Relaxed crystal structures

SrRh2 (Fd-3m), relaxed in PBEsol:
{"group": "Fd-3m", "origin": 2, "cell": {"a": 7.623}, "sites": [["Sr", "8b", 0.375, 0.375, 0.375], ["Rh", "16c", 0, 0, 0]]}

Sr2Rh3 (Cmce), relaxed in PBEsol:
{"group": "Cmce", "cell": {"a": 5.307, "b": 10.408, "c": 7.903}, "sites": [["Sr", "8f", 0, 0.1574, 0.4017], ["Rh", "4a", 0, 0, 0], ["Rh", "8e", 0.25, 0.414, 0.25]]}

LiSr2Rh3 (R-3m), relaxed in PBEsol:
{"group": "R-3m", "cell": {"a": 5.396, "c": 13.457}, "sites": [["Sr", "6c", 0, 0, 0.3797], ["Rh", "9d", 0.5, 0, 0.5], ["Li", "3a", 0, 0, 0]]}

Sr2Rh3Pd (R-3m), relaxed in PBEsol:
{"group": "R-3m", "cell": {"a": 5.377, "c": 13.423}, "sites": [["Sr", "6c", 0, 0, 0.3761], ["Rh", "9d", 0.5, 0, 0.5], ["Pd", "3a", 0, 0, 0]]}

Sr2Rh3Ag (R-3m), relaxed in PBEsol:
{"group": "R-3m", "cell": {"a": 5.434, "c": 13.535}, "sites": [["Sr", "6c", 0, 0, 0.378], ["Rh", "9d", 0.5, 0, 0.5], ["Ag", "3a", 0, 0, 0]]}
